Relaxed structures from a DFT study of the Σ5 (310)[001] symmetric tilt grain boundary in fluorite NiSi2

They can include metastable forms and reference structures, such as a clean host or a free molecule. Learned potentials proposed many of the starting structures, and made any amorphous part.

One form of the boundary (28 Ni and 56 Si atoms), relaxed in r2SCAN:
84
Lattice="5.3861 0 0 0 8.5162 0 0 0 24.5604" pbc="T T T"
Ni 0.08 4.016 0.655
Si 1.424 8.264 0.778
Si 4.122 8.267 0.769
Ni 2.804 1.434 1.586
Si 1.4 5.689 1.577
Si 4.12 5.68 1.575
Si 1.442 3.152 2.349
Si 4.137 3.161 2.376
Ni 0.041 7.387 2.435
Ni 2.772 4.813 3.219
Si 1.417 0.572 3.258
Si 4.078 0.608 3.464
Ni 0.148 2.349 3.973
Si 1.388 6.489 4.119
Si 3.992 6.589 4.104
Si 1.474 3.993 4.976
Si 3.979 3.73 5.06
Ni 2.561 8.159 5.065
Si 1.248 1.49 5.744
Ni 4.143 1.467 5.765
Si 5.254 5.569 5.851
Ni 2.555 3.342 6.923
Si 3.897 8.032 7.041
Si 1.43 7.895 7.104
Ni 5.312 6.354 7.892
Si 3.951 1.87 7.972
Si 1.297 1.854 8.082
Si 1.292 4.525 8.574
Si 3.918 4.519 8.579
Ni 2.606 0.204 8.964
Ni 5.302 2.796 9.595
Si 3.973 7.018 9.632
Si 1.246 7.012 9.658
Ni 2.612 5.308 10.444
Si 3.98 1.101 10.527
Si 1.244 1.084 10.57
Si 1.274 3.638 11.265
Si 3.953 3.643 11.265
Ni 5.286 7.898 11.375
Si 1.277 6.202 12.148
Ni 2.627 1.958 12.209
Si 3.929 6.199 12.152
Ni 5.307 4.5 12.935
Si 1.264 0.25 13.05
Si 3.962 0.252 13.058
Si 1.266 2.837 13.855
Si 3.986 2.828 13.857
Ni 2.582 7.082 13.866
Si 3.944 5.364 14.629
Ni 5.345 1.129 14.715
Si 1.249 5.355 14.656
Ni 2.614 3.703 15.499
Si 3.969 7.944 15.538
Si 1.308 7.908 15.745
Ni 5.238 6.167 16.253
Si 1.394 1.927 16.384
Si 3.998 2.027 16.399
Ni 2.826 0.357 17.346
Si 3.912 4.523 17.256
Si 1.407 4.787 17.34
Ni 1.244 7.049 18.045
Si 4.138 7.027 18.024
Si 0.133 2.947 18.131
Ni 2.831 5.174 19.204
Si 1.489 0.484 19.321
Si 3.956 0.622 19.384
Ni 0.074 2.162 20.172
Si 1.435 6.646 20.253
Si 4.089 6.662 20.362
Si 1.469 3.997 20.859
Si 4.094 3.991 20.854
Ni 2.78 8.312 21.245
Si 1.413 1.499 21.912
Si 4.14 1.504 21.939
Ni 0.084 5.72 21.875
Ni 2.774 3.208 22.724
Si 1.406 7.415 22.807
Si 4.142 7.433 22.851
Si 1.433 4.874 23.545
Si 4.112 4.878 23.545
Ni 0.1 0.619 23.656
Si 1.457 2.317 24.432
Si 4.109 2.314 24.429
Ni 2.759 6.558 24.489

One form of the boundary (28 Ni and 56 Si atoms), relaxed in r2SCAN:
84
Lattice="5.3861 0 0 0 8.5162 0 0 0 24.5605" pbc="T T T"
Si 1.236 6.575 0.426
Si 3.97 6.572 0.422
Ni 5.32 2.3 0.483
Ni 2.614 8.274 1.209
Si 1.269 4.006 1.332
Si 3.958 4.008 1.324
Si 1.293 1.43 2.131
Si 3.959 1.422 2.129
Ni 5.276 5.692 2.14
Si 1.251 7.411 2.903
Si 3.942 7.419 2.93
Ni 2.652 3.129 2.989
Ni 5.307 0.555 3.773
Si 1.276 4.83 3.812
Si 4.001 4.866 4.019
Ni 2.545 6.607 4.528
Si 1.305 2.231 4.673
Si 4.087 2.331 4.658
Si 1.219 8.251 5.53
Ni 0.132 3.901 5.62
Si 4.1 7.988 5.614
Si 1.445 5.748 6.298
Ni 3.936 5.725 6.319
Si 2.825 1.311 6.405
Ni 0.137 7.601 7.478
Si 4.182 3.774 7.595
Si 1.262 3.637 7.658
Ni 2.767 2.096 8.446
Si 4.128 6.128 8.527
Si 1.395 6.112 8.636
Si 1.401 0.267 9.128
Si 4.161 0.261 9.133
Ni 0.087 4.462 9.519
Ni 2.777 7.054 10.149
Si 1.447 2.754 10.213
Si 4.106 2.76 10.186
Ni 0.081 1.05 10.998
Si 1.449 5.342 11.125
Si 4.099 5.359 11.081
Si 1.419 7.896 11.819
Si 4.126 7.901 11.819
Ni 2.793 3.64 11.93
Si 1.416 1.944 12.703
Si 4.15 1.941 12.706
Ni 0.066 6.216 12.763
Ni 2.772 0.242 13.489
Si 1.429 4.508 13.604
Si 4.117 4.51 13.612
Ni 0.111 2.824 14.42
Si 1.427 7.095 14.409
Si 4.093 7.086 14.411
Si 1.444 1.097 15.21
Si 4.135 1.106 15.183
Ni 2.734 5.387 15.269
Si 4.11 3.686 16.092
Ni 0.079 7.961 16.053
Si 1.385 3.65 16.299
Ni 2.842 1.909 16.808
Si 1.299 6.185 16.938
Si 4.081 6.286 16.953
Si 4.167 0.265 17.811
Si 1.286 0.529 17.894
Ni 5.254 4.616 17.9
Ni 1.45 2.791 18.599
Si 3.941 2.768 18.578
Si 2.561 7.205 18.685
Ni 5.249 0.915 19.758
Si 1.204 4.743 19.875
Si 4.124 4.88 19.939
Ni 2.619 6.42 20.726
Si 1.259 2.388 20.807
Si 3.991 2.404 20.916
Si 3.985 8.249 21.409
Si 1.225 8.255 21.414
Ni 5.299 4.054 21.799
Ni 2.609 1.462 22.429
Si 1.28 5.757 22.466
Si 3.939 5.762 22.493
Ni 5.305 7.466 23.279
Si 1.287 3.157 23.361
Si 3.937 3.174 23.405
Si 1.26 0.615 24.099
Si 3.967 0.62 24.099
Ni 2.593 4.877 24.21

One form of the boundary (56 Ni and 112 Si atoms), relaxed in r2SCAN:
168
Lattice="5.3861 8.5162 0 -5.3861 8.5162 0 0 0 24.5736" pbc="T T T"
Ni 0.059 6.172 0.103
Si -4.027 10.448 0.136
Si 4.097 10.419 0.116
Ni -0.007 14.717 0.112
Si -1.284 10.433 0.156
Si 1.38 10.405 0.155
Ni 2.737 12.106 0.921
Ni -2.65 12.156 0.882
Si -4.032 7.897 1.005
Si -1.298 7.875 1.006
Si 1.398 7.871 1.017
Si 4.06 7.898 1.04
Si -1.345 5.32 1.724
Si 1.39 13.821 1.734
Ni 0.028 1.051 1.841
Si 1.422 5.332 1.789
Si -1.351 13.85 1.81
Ni 0.05 9.523 1.853
Si 1.373 2.804 2.616
Ni -2.676 7.015 2.639
Si -1.317 11.267 2.61
Si -1.312 2.748 2.666
Ni 2.728 7.058 2.743
Si 1.404 11.231 2.664
Ni 0.004 4.507 3.355
Ni 0.038 12.932 3.358
Si -4.009 8.774 3.687
Si -1.352 8.793 3.679
Si 4.14 8.751 3.719
Si 1.304 8.774 3.76
Si -1.337 6.117 4.235
Ni -2.663 10.608 4.246
Si 1.394 14.56 4.224
Si 1.242 6.25 4.284
Si -1.273 14.618 4.336
Ni 2.75 10.568 4.421
Si -1.132 3.646 5.206
Si 1.269 12.157 5.209
Ni 0.153 16.108 5.344
Ni -0.168 7.716 5.407
Si -1.286 12.116 5.441
Si 1.281 3.205 5.594
Si 1.876 5.416 6.36
Si 2.806 9.769 6.462
Si -1.307 5.892 6.577
Ni -2.707 10.098 6.608
Ni -1.26 14.221 6.565
Si 1.188 14.362 6.598
Si 4.176 7.999 7.237
Si -4.063 8.39 7.238
Ni -0.092 4.104 7.332
Si 1.175 8.186 7.276
Si -1.378 8.393 7.291
Ni 0.212 12.384 7.283
Si 1.271 2.34 8.145
Si -1.336 2.349 8.21
Ni -2.747 6.599 8.18
Ni 2.56 6.575 8.242
Si 1.353 10.727 8.223
Si -1.294 10.847 8.161
Si -1.336 13.391 8.859
Ni -0.041 0.597 9.044
Si 1.283 4.873 9.042
Si 1.353 13.353 9.043
Si -1.406 4.883 9.052
Ni -0.035 9.1 9.109
Ni -2.719 11.687 9.831
Si -1.401 7.439 9.886
Si 1.305 7.416 9.907
Si 3.967 7.434 9.864
Si -4.074 7.453 9.868
Ni 2.683 11.646 9.942
Si 4.021 9.94 10.742
Si -4.057 9.982 10.696
Si -1.399 9.996 10.715
Ni -0.041 14.256 10.676
Ni -0.067 5.733 10.754
Si 1.316 9.955 10.758
Si 1.316 4.023 11.516
Si -1.386 12.558 11.495
Si 1.298 12.559 11.547
Si -1.365 4.021 11.582
Ni -2.734 8.302 11.593
Ni 2.658 8.273 11.622
Ni 0.007 2.315 12.399
Si -4.097 6.613 12.403
Si -1.38 6.627 12.442
Si 1.284 6.599 12.443
Si 4.027 6.584 12.422
Ni -0.059 10.861 12.39
Ni -2.737 4.926 13.208
Ni 2.65 4.876 13.169
Si -4.06 9.134 13.326
Si 4.032 9.135 13.292
Si -1.398 9.161 13.304
Si 1.298 9.157 13.293
Si -1.39 3.212 14.02
Si 1.345 11.713 14.011
Si 1.351 3.182 14.097
Ni -0.05 7.509 14.14
Si -1.422 11.701 14.076
Ni -0.028 15.981 14.128
Si 1.317 5.765 14.897
Ni 2.676 10.017 14.926
Si -1.373 14.229 14.903
Si -1.404 5.801 14.951
Ni -2.728 9.975 15.03
Si 1.312 14.284 14.953
Ni -0.038 4.1 15.645
Ni -0.004 12.525 15.642
Si 1.352 8.239 15.966
Si -4.14 8.281 16.006
Si -1.304 8.258 16.046
Si 4.009 8.259 15.973
Si -1.394 2.473 16.511
Ni 2.663 6.424 16.533
Si 1.337 10.915 16.522
Si 1.273 2.415 16.622
Si -1.242 10.782 16.571
Ni -2.75 6.464 16.708
Si -1.269 4.875 17.496
Si 1.132 13.386 17.493
Ni -0.153 0.924 17.631
Si 1.286 4.916 17.728
Ni 0.168 9.316 17.693
Si -1.281 13.827 17.881
Si -1.876 11.616 18.647
Si -2.806 7.264 18.749
Si -1.188 2.671 18.885
Ni 1.26 2.811 18.852
Ni 2.707 6.934 18.894
Si 1.307 11.14 18.864
Si 4.063 8.642 19.524
Si -4.176 9.033 19.523
Ni -0.212 4.648 19.569
Si 1.378 8.64 19.578
Si -1.175 8.846 19.563
Ni 0.092 12.928 19.619
Si 1.294 6.185 20.448
Si -1.271 14.692 20.432
Si -1.353 6.306 20.51
Ni 2.747 10.434 20.467
Ni -2.56 10.457 20.529
Si 1.336 14.683 20.497
Si 1.336 3.641 21.146
Si -1.353 3.679 21.33
Si 1.406 12.149 21.339
Si -1.283 12.159 21.329
Ni 0.041 16.436 21.331
Ni 0.035 7.933 21.396
Ni 2.719 5.345 22.118
Ni -2.683 5.387 22.229
Si -3.967 9.598 22.151
Si -1.305 9.616 22.193
Si 1.401 9.594 22.173
Si 4.074 9.579 22.155
Ni 0.041 2.777 22.963
Si 1.399 7.037 23.001
Si -4.021 7.093 23.029
Si -1.316 7.077 23.044
Si 4.057 7.05 22.983
Ni 0.067 11.299 23.04
Si -1.298 4.474 23.834
Si 1.386 4.475 23.781
Si -1.316 13.009 23.803
Ni 2.734 8.731 23.88
Ni -2.658 8.759 23.909
Si 1.365 13.012 23.869

One form of the boundary (28 Ni and 56 Si atoms), relaxed in r2SCAN:
84
Lattice="5.3861 0 0 0 8.5162 0 0 0 24.6479" pbc="T T T"
Ni 0 1.711 0.439
Si 1.338 5.935 0.445
Si 4.048 5.935 0.445
Ni 2.693 7.643 1.217
Si 1.353 3.414 1.321
Si 4.034 3.414 1.321
Si 1.369 0.822 2.094
Si 4.017 0.822 2.094
Ni 0 5.074 2.146
Ni 2.693 2.54 2.999
Si 1.34 6.806 2.954
Si 4.046 6.806 2.954
Ni 0 8.509 3.773
Si 1.333 4.304 4.013
Si 4.053 4.304 4.013
Si 1.334 1.667 4.584
Si 4.052 1.667 4.584
Ni 2.693 6.115 4.572
Ni 0 3.25 5.752
Si 1.229 7.627 5.752
Si 4.157 7.627 5.752
Si 1.334 1.667 6.92
Si 4.052 1.667 6.92
Ni 2.693 6.115 6.932
Si 1.333 4.304 7.491
Si 4.053 4.304 7.491
Ni 0 8.509 7.732
Ni 2.693 2.54 8.506
Si 1.34 6.806 8.55
Si 4.046 6.806 8.55
Si 1.369 0.822 9.41
Si 4.017 0.822 9.41
Ni 0 5.074 9.359
Si 1.353 3.414 10.184
Si 4.034 3.414 10.184
Ni 2.693 7.643 10.287
Ni 0 1.711 11.065
Si 1.338 5.935 11.06
Si 4.048 5.935 11.06
Si 1.333 0 11.914
Si 4.053 0 11.914
Ni 2.693 4.258 11.914
Si 1.338 2.582 12.769
Si 4.048 2.582 12.769
Ni 0 6.805 12.763
Ni 2.693 0.873 13.541
Si 1.353 5.102 13.645
Si 4.034 5.102 13.645
Si 1.369 7.694 14.418
Si 4.017 7.694 14.418
Ni 0 3.442 14.47
Si 1.34 1.71 15.278
Si 4.046 1.71 15.278
Ni 2.693 5.977 15.323
Ni 0 0.007 16.096
Si 1.333 4.212 16.337
Si 4.053 4.212 16.337
Ni 2.693 2.401 16.896
Si 1.334 6.849 16.908
Si 4.052 6.849 16.908
Si 1.229 0.89 18.076
Si 4.157 0.89 18.076
Ni 0 5.266 18.076
Si 1.334 6.849 19.244
Si 4.052 6.849 19.244
Ni 2.693 2.401 19.256
Si 1.333 4.212 19.815
Si 4.053 4.212 19.815
Ni 0 0.007 20.056
Ni 2.693 5.977 20.83
Si 1.34 1.71 20.874
Si 4.046 1.71 20.874
Ni 0 3.442 21.683
Si 1.369 7.694 21.734
Si 4.017 7.694 21.734
Si 1.353 5.102 22.508
Si 4.034 5.102 22.508
Ni 2.693 0.873 22.611
Si 1.338 2.582 23.384
Si 4.048 2.582 23.384
Ni 0 6.805 23.389
Si 1.333 0 24.238
Si 4.053 0 24.238
Ni 2.693 4.258 24.238

One form of the boundary (56 Ni and 112 Si atoms), relaxed in r2SCAN:
168
Lattice="5.3861 8.5162 0 -5.3861 8.5162 0 0 0 24.4937" pbc="T T T"
Ni 0.082 3.98 0.679
Si 4.082 8.222 0.714
Ni 0.01 12.469 0.703
Si -3.952 8.245 0.759
Si 1.409 8.211 0.812
Si -1.249 8.234 0.852
Ni 2.78 9.931 1.538
Si 1.361 14.168 1.511
Si -1.243 5.671 1.605
Si 1.389 5.661 1.608
Ni -2.606 9.948 1.625
Si -1.321 14.146 1.596
Ni 0.036 15.84 2.348
Si 1.414 3.161 2.432
Si 1.41 11.617 2.396
Si -1.268 3.144 2.456
Si -1.286 11.665 2.489
Ni 0.084 7.343 2.56
Ni -2.694 4.823 3.092
Si -3.984 9.008 3.249
Si 4.186 9.123 3.188
Ni 2.712 4.855 3.324
Si 1.47 9.107 3.278
Si -1.307 9.057 3.459
Ni 0.14 2.241 4.065
Si -3.989 6.429 4.082
Si 4.056 6.642 4.114
Ni 0.139 10.791 4.058
Si -1.402 6.409 4.178
Si 1.487 6.602 4.262
Ni -2.797 8.067 5.02
Ni 2.958 8.536 4.964
Si 1.638 12.421 4.969
Si 1.257 4.104 5.113
Si -1.441 12.259 5.076
Si 3.689 10.753 5.446
Si -3.655 10.2 5.564
Ni -1.389 9.966 5.755
Si -0.056 14.012 5.835
Si 0.911 9.636 5.897
Si -0.767 5.128 6.098
Ni -0.193 0.862 6.405
Si 1.451 7.377 6.54
Ni 2.892 12.253 6.947
Si -1.523 7.986 7.008
Ni -2.82 11.887 6.971
Si -4.026 7.801 7.069
Si 3.776 7.765 7.137
Ni -0.055 6.366 7.905
Si 1.486 10.591 7.946
Ni -0.068 14.712 7.926
Si -4.18 10.342 8.004
Si -1.451 10.374 7.977
Si 3.991 10.459 7.976
Si 1.322 4.553 8.569
Si -1.459 12.99 8.59
Si 1.369 13.044 8.598
Si -1.345 4.599 8.698
Ni -2.804 8.714 8.93
Ni 2.675 8.835 8.937
Ni -0.04 11.303 9.542
Ni -0.055 2.858 9.643
Si -4.139 7.004 9.63
Si -1.379 7.066 9.638
Si 1.276 7.135 9.62
Si 3.984 7.065 9.597
Ni 2.632 5.378 10.397
Ni -2.744 5.324 10.451
Si -4.128 9.64 10.521
Si -1.386 9.628 10.477
Si 1.246 9.611 10.489
Si 4.011 9.657 10.526
Si -1.396 12.21 11.207
Si 1.271 12.17 11.248
Si -1.411 3.666 11.314
Si 1.325 3.708 11.264
Ni -0.083 16.434 11.346
Ni -0.084 7.946 11.398
Si -1.417 6.222 12.139
Si 3.936 6.226 12.142
Si 1.312 6.251 12.118
Si 1.284 14.727 12.129
Ni -2.718 10.529 12.153
Ni 2.588 10.472 12.172
Ni -0.01 4.563 12.95
Ni -0.082 13.053 12.926
Si -4.082 8.811 12.961
Si 3.952 8.787 13.006
Si -1.409 8.821 13.059
Si 1.249 8.798 13.099
Si -1.361 2.864 13.758
Si 1.321 2.886 13.843
Ni -2.78 7.101 13.785
Ni 2.606 7.084 13.871
Si -1.389 11.372 13.854
Si 1.243 11.362 13.852
Ni -0.036 1.192 14.595
Si -1.41 5.415 14.642
Si 1.286 5.368 14.736
Si -1.414 13.871 14.679
Si 1.268 13.888 14.703
Ni -0.084 9.69 14.807
Ni 2.694 12.209 15.339
Si -4.186 7.909 15.435
Si -1.47 7.925 15.525
Si 3.984 8.024 15.496
Ni -2.712 12.178 15.571
Si 1.307 7.975 15.705
Ni -0.139 6.241 16.305
Si 3.989 10.604 16.329
Ni -0.14 14.791 16.311
Si -4.056 10.39 16.361
Si 1.402 10.623 16.425
Si -1.487 10.43 16.509
Si -1.638 4.611 17.216
Ni -2.958 8.496 17.21
Si 1.441 4.773 17.323
Ni 2.797 8.966 17.267
Si -1.257 12.928 17.36
Si -3.689 6.279 17.693
Si 3.655 6.833 17.811
Ni 1.389 7.067 18.002
Si 0.056 3.021 18.082
Si -0.911 7.396 18.143
Si 0.767 11.904 18.345
Ni 0.193 16.171 18.651
Si -1.451 9.655 18.787
Ni -2.892 4.779 19.194
Ni 2.82 5.145 19.217
Si 1.523 9.046 19.255
Si 4.026 9.231 19.316
Si -3.776 9.267 19.384
Ni 0.068 2.32 20.173
Si -1.486 6.441 20.193
Si -3.991 6.573 20.223
Si 1.451 6.658 20.224
Ni 0.055 10.666 20.152
Si 4.18 6.69 20.25
Si -1.369 3.988 20.845
Si 1.459 4.042 20.837
Si -1.322 12.48 20.815
Si 1.345 12.433 20.945
Ni -2.675 8.197 21.184
Ni 2.804 8.318 21.177
Ni 0.04 5.729 21.788
Si -3.984 9.967 21.843
Si -1.276 9.897 21.867
Si 1.379 9.966 21.885
Si 4.139 10.028 21.876
Ni 0.055 14.175 21.89
Ni -2.632 11.655 22.644
Si -1.246 7.421 22.736
Si 1.386 7.405 22.724
Ni 2.744 11.708 22.698
Si -4.011 7.375 22.773
Si 4.128 7.393 22.768
Si 1.396 4.822 23.454
Si -1.271 4.862 23.495
Si -1.325 13.324 23.511
Ni 0.083 0.598 23.592
Ni 0.084 9.086 23.645
Si 1.411 13.367 23.561
Si -1.284 2.305 24.376
Ni 2.718 6.503 24.4
Ni -2.588 6.56 24.419
Si -3.936 10.806 24.389
Si -1.312 10.781 24.365
Si 1.417 10.81 24.386

The boundary's supercell (56 Ni and 112 Si atoms), relaxed in r2SCAN:
168
Lattice="5.3861 8.5162 0 -5.3861 8.5162 0 0 0 24.5604" pbc="T T T"
Ni 0.082 4.016 0.653
Ni 0.082 12.532 0.653
Si -3.961 8.264 0.777
Si -1.262 8.268 0.768
Si 1.425 8.264 0.777
Si 4.125 8.268 0.768
Si -1.264 5.679 1.574
Si 1.401 5.689 1.576
Ni 2.805 9.95 1.584
Ni -2.581 9.95 1.584
Si -1.264 14.195 1.574
Si 1.402 14.205 1.576
Si 1.443 3.151 2.349
Si 1.443 11.667 2.349
Si -1.246 3.16 2.374
Ni 0.042 7.388 2.432
Si -1.246 11.676 2.375
Ni 0.042 15.903 2.432
Ni -2.612 4.812 3.217
Ni 2.774 4.812 3.218
Si -3.967 9.088 3.256
Si 1.418 9.089 3.255
Si -1.308 9.123 3.465
Si 4.078 9.123 3.464
Ni 0.149 2.347 3.973
Ni 0.149 10.863 3.974
Si -3.999 6.488 4.119
Si 1.387 6.488 4.119
Si -1.392 6.59 4.102
Si 3.994 6.59 4.102
Si 1.477 3.992 4.976
Si 1.477 12.509 4.976
Si -1.41 3.726 5.062
Ni -2.826 8.157 5.065
Ni 2.56 8.157 5.065
Si -1.41 12.243 5.063
Si -4.134 10.007 5.743
Si 1.253 10.007 5.742
Ni -1.249 9.985 5.764
Ni 4.138 9.984 5.764
Si -0.135 5.565 5.85
Si -0.135 14.082 5.85
Ni -2.834 11.851 6.925
Ni 2.552 11.852 6.925
Si -1.492 8.027 7.041
Si 3.893 8.027 7.04
Si -3.961 7.891 7.102
Si 1.424 7.891 7.102
Ni -0.078 6.348 7.891
Ni -0.079 14.864 7.891
Si -1.437 10.379 7.974
Si 3.949 10.379 7.973
Si -4.095 10.363 8.082
Si 1.29 10.364 8.082
Si -1.472 4.513 8.581
Si 1.289 4.52 8.574
Si -1.473 13.03 8.581
Si 1.289 13.036 8.574
Ni -2.783 8.715 8.964
Ni 2.602 8.715 8.963
Ni -0.089 2.792 9.597
Si -1.415 7.012 9.632
Si 3.971 7.013 9.632
Ni -0.089 11.309 9.597
Si -4.145 7.007 9.658
Si 1.241 7.007 9.658
Ni -2.779 5.303 10.444
Ni 2.607 5.304 10.445
Si -1.411 9.614 10.528
Si 3.975 9.613 10.527
Si -4.144 9.597 10.571
Si 1.242 9.597 10.57
Si -1.435 3.641 11.265
Si 1.271 3.635 11.266
Si -1.435 12.158 11.265
Si 1.271 12.151 11.265
Ni -0.103 7.896 11.375
Ni -0.103 16.412 11.375
Si -1.461 6.197 12.15
Si 1.274 6.201 12.148
Si 1.275 14.717 12.147
Ni -2.761 10.473 12.21
Ni 2.625 10.472 12.21
Si -1.461 14.713 12.15
Ni -0.082 4.5 12.934
Ni -0.082 13.016 12.934
Si -4.125 8.764 13.048
Si 1.262 8.764 13.048
Si -1.425 8.768 13.057
Si 3.961 8.768 13.057
Si -1.402 2.827 13.856
Si 1.264 2.837 13.854
Ni -2.805 7.083 13.864
Ni 2.581 7.082 13.865
Si -1.401 11.343 13.856
Si 1.264 11.353 13.854
Si -1.443 5.365 14.629
Si -1.443 13.881 14.629
Ni -0.042 1.129 14.712
Si 1.246 5.356 14.655
Ni -0.042 9.645 14.712
Si 1.246 13.872 14.654
Si -1.418 7.944 15.536
Si 3.967 7.944 15.536
Ni -2.774 12.22 15.498
Ni 2.612 12.221 15.497
Si -4.078 7.91 15.744
Si 1.308 7.909 15.745
Ni -0.149 6.169 16.254
Ni -0.149 14.685 16.254
Si -3.994 10.442 16.382
Si 1.392 10.442 16.382
Si -1.387 10.544 16.399
Si 3.999 10.544 16.399
Si -1.477 4.523 17.256
Si 1.41 4.79 17.343
Ni -2.56 8.875 17.345
Ni 2.826 8.875 17.345
Si -1.477 13.04 17.256
Si 1.41 13.306 17.342
Ni -4.138 7.048 18.044
Si -1.253 7.025 18.023
Ni 1.249 7.048 18.044
Si 4.134 7.025 18.023
Si 0.135 2.95 18.131
Si 0.135 11.467 18.13
Ni -2.552 5.18 19.206
Ni 2.834 5.181 19.206
Si -3.893 9.005 19.321
Si 1.492 9.005 19.321
Si -1.424 9.141 19.382
Si 3.961 9.142 19.382
Ni 0.079 2.168 20.172
Ni 0.078 10.684 20.171
Si -3.949 6.653 20.254
Si 1.437 6.653 20.254
Si -1.29 6.668 20.362
Si 4.095 6.669 20.363
Si -1.289 3.996 20.854
Si 1.473 4.003 20.861
Si -1.289 12.513 20.855
Si 1.472 12.519 20.861
Ni -2.602 8.317 21.244
Ni 2.783 8.318 21.244
Ni 0.089 5.724 21.877
Si -3.971 10.02 21.912
Si -1.241 10.025 21.938
Si 1.415 10.02 21.912
Si 4.145 10.025 21.938
Ni 0.089 14.24 21.877
Ni -2.607 11.729 22.725
Ni 2.779 11.729 22.725
Si -3.975 7.419 22.807
Si 1.411 7.419 22.808
Si -1.242 7.435 22.851
Si 4.144 7.435 22.851
Si -1.271 4.882 23.546
Si 1.435 4.874 23.545
Si -1.271 13.398 23.546
Si 1.435 13.391 23.545
Ni 0.103 0.62 23.656
Ni 0.103 9.136 23.656
Si -1.275 2.315 24.428
Si 1.461 2.319 24.43
Si -1.274 10.831 24.428
Si 1.461 10.835 24.43
Ni -2.625 6.56 24.49
Ni 2.761 6.559 24.49

The cleaved cell (28 Ni and 56 Si atoms), relaxed in r2SCAN:
84
Lattice="5.3861 0 0 0 8.5162 0 0 0 37.5604" pbc="T T F"
Si 2.547 4.216 6.458
Si 1.247 2.442 7.226
Si 4.404 3.232 7.605
Si 0.844 4.925 8.01
Ni 5.264 1.004 8.174
Si 1.344 7.886 8.859
Si 3.781 7.878 8.86
Ni 2.545 3.531 8.955
Ni 5.301 6.226 9.69
Si 1.222 1.867 9.785
Si 3.9 1.858 9.755
Si 1.214 4.488 10.545
Si 3.911 4.529 10.501
Ni 2.552 0.259 10.742
Si 1.19 7.055 11.393
Si 3.929 7.05 11.351
Ni 5.256 2.791 11.459
Si 1.198 1.107 12.34
Si 3.911 1.121 12.328
Ni 2.56 5.383 12.269
Si 1.229 3.671 13.104
Si 3.895 3.676 13.083
Ni 5.227 7.908 13.127
Ni 2.565 1.993 14.013
Si 1.215 6.246 13.958
Si 3.873 6.243 13.976
Si 1.2 0.28 14.822
Si 3.907 0.28 14.836
Ni 5.249 4.535 14.755
Si 1.204 2.865 15.664
Si 3.93 2.856 15.659
Ni 2.517 7.135 15.683
Si 3.883 5.411 16.441
Ni 5.285 1.146 16.5
Si 1.18 5.404 16.477
Ni 2.555 3.741 17.291
Si 3.908 7.991 17.349
Si 1.25 7.939 17.56
Ni 5.156 6.217 18.088
Si 1.33 1.963 18.17
Si 3.947 2.061 18.192
Si 3.861 4.53 19.059
Si 1.354 4.805 19.129
Ni 2.758 0.43 19.156
Ni 1.343 7.019 19.796
Si 3.89 6.996 19.787
Si 0.082 2.97 19.932
Ni 2.78 5.162 21.028
Si 1.439 0.475 21.132
Si 3.934 0.611 21.182
Ni 0.034 2.175 21.969
Si 1.384 6.659 22.04
Si 4.081 6.677 22.134
Si 1.429 4 22.67
Si 4.051 3.994 22.668
Ni 2.74 8.311 23.033
Si 1.384 1.509 23.704
Si 4.088 1.513 23.728
Ni 0.05 5.708 23.665
Ni 2.735 3.209 24.521
Si 1.372 7.405 24.6
Si 4.107 7.417 24.627
Ni 0.052 0.628 25.401
Si 1.382 4.855 25.358
Si 4.095 4.858 25.354
Si 1.405 2.321 26.241
Si 4.071 2.32 26.24
Ni 2.736 6.524 26.25
Ni 0.042 3.996 27.045
Si 1.421 8.272 27.063
Si 4.056 8.274 27.066
Ni 2.74 1.432 27.884
Si 1.38 5.678 27.942
Si 4.093 5.677 27.944
Ni 0.044 7.421 28.6
Si 1.427 3.163 28.841
Si 4.047 3.165 28.846
Ni 2.735 4.903 29.577
Si 1.389 0.529 29.681
Si 4.087 0.531 29.682
Ni 0.047 2.193 30.275
Si 1.245 6.499 30.428
Si 4.227 6.498 30.427
Ni 2.737 8.007 31.103

The cleaved cell (28 Ni and 56 Si atoms), relaxed in r2SCAN:
84
Lattice="5.3861 0 0 0 8.5162 0 0 0 37.5604" pbc="T T F"
Si 1.386 7.902 7.076
Si 3.817 7.906 7.083
Ni 2.6 3.387 7.306
Si 1.173 1.732 7.657
Si 4.027 1.734 7.677
Ni 5.294 6.333 7.876
Si 3.985 4.545 8.593
Si 1.222 4.551 8.586
Ni 2.593 0.223 8.94
Ni 5.306 2.757 9.53
Si 3.935 7.02 9.545
Si 1.26 7.019 9.552
Si 1.239 1.113 10.449
Si 3.969 1.119 10.427
Ni 2.601 5.343 10.425
Si 1.262 3.638 11.166
Si 3.956 3.643 11.16
Ni 5.281 7.893 11.265
Ni 2.621 1.985 12.133
Si 1.268 6.226 12.09
Si 3.922 6.222 12.094
Si 1.254 0.27 12.933
Si 3.96 0.269 12.949
Ni 5.297 4.504 12.85
Si 1.257 2.85 13.766
Si 3.981 2.84 13.769
Ni 2.575 7.122 13.805
Si 3.933 5.383 14.543
Ni 5.339 1.136 14.622
Si 1.243 5.376 14.568
Ni 2.606 3.72 15.412
Si 3.958 7.968 15.463
Si 1.307 7.929 15.669
Ni 5.23 6.185 16.165
Si 1.384 1.94 16.292
Si 3.995 2.042 16.309
Si 3.908 4.537 17.168
Si 1.399 4.803 17.249
Ni 2.819 0.384 17.274
Si 4.12 7.04 17.934
Si 0.128 2.961 18.044
Ni 1.239 7.064 17.954
Ni 2.822 5.197 19.105
Si 1.48 0.498 19.24
Si 3.952 0.639 19.304
Ni 0.071 2.185 20.093
Si 1.424 6.659 20.165
Si 4.087 6.673 20.273
Si 1.47 4.018 20.769
Si 4.081 4.008 20.758
Ni 2.77 8.319 21.158
Si 1.41 1.507 21.83
Ni 0.078 5.72 21.786
Si 4.132 1.51 21.85
Ni 2.777 3.221 22.621
Si 1.396 7.417 22.72
Si 4.134 7.432 22.757
Si 1.426 4.869 23.457
Si 4.119 4.879 23.469
Ni 0.083 0.617 23.562
Si 1.45 2.327 24.33
Si 4.104 2.323 24.334
Ni 2.753 6.549 24.378
Ni 0.09 4.014 25.147
Si 1.418 8.255 25.236
Si 4.099 8.257 25.247
Ni 2.772 1.448 26.021
Si 4.116 5.687 26.044
Si 1.427 5.681 26.072
Si 1.443 3.148 26.875
Si 4.155 3.13 26.863
Ni 0.047 7.366 26.87
Si 1.394 0.526 27.729
Ni 2.809 4.826 27.695
Si 4.074 0.619 27.879
Ni 0.125 2.279 28.486
Si 1.395 6.473 28.596
Si 4.17 6.514 28.68
Ni 2.697 8.136 29.316
Si 4.196 3.95 29.368
Si 1.749 3.637 29.489
Ni 3.482 1.927 29.918
Si 1.348 1.246 30.171
Si 0.304 5.426 30.484
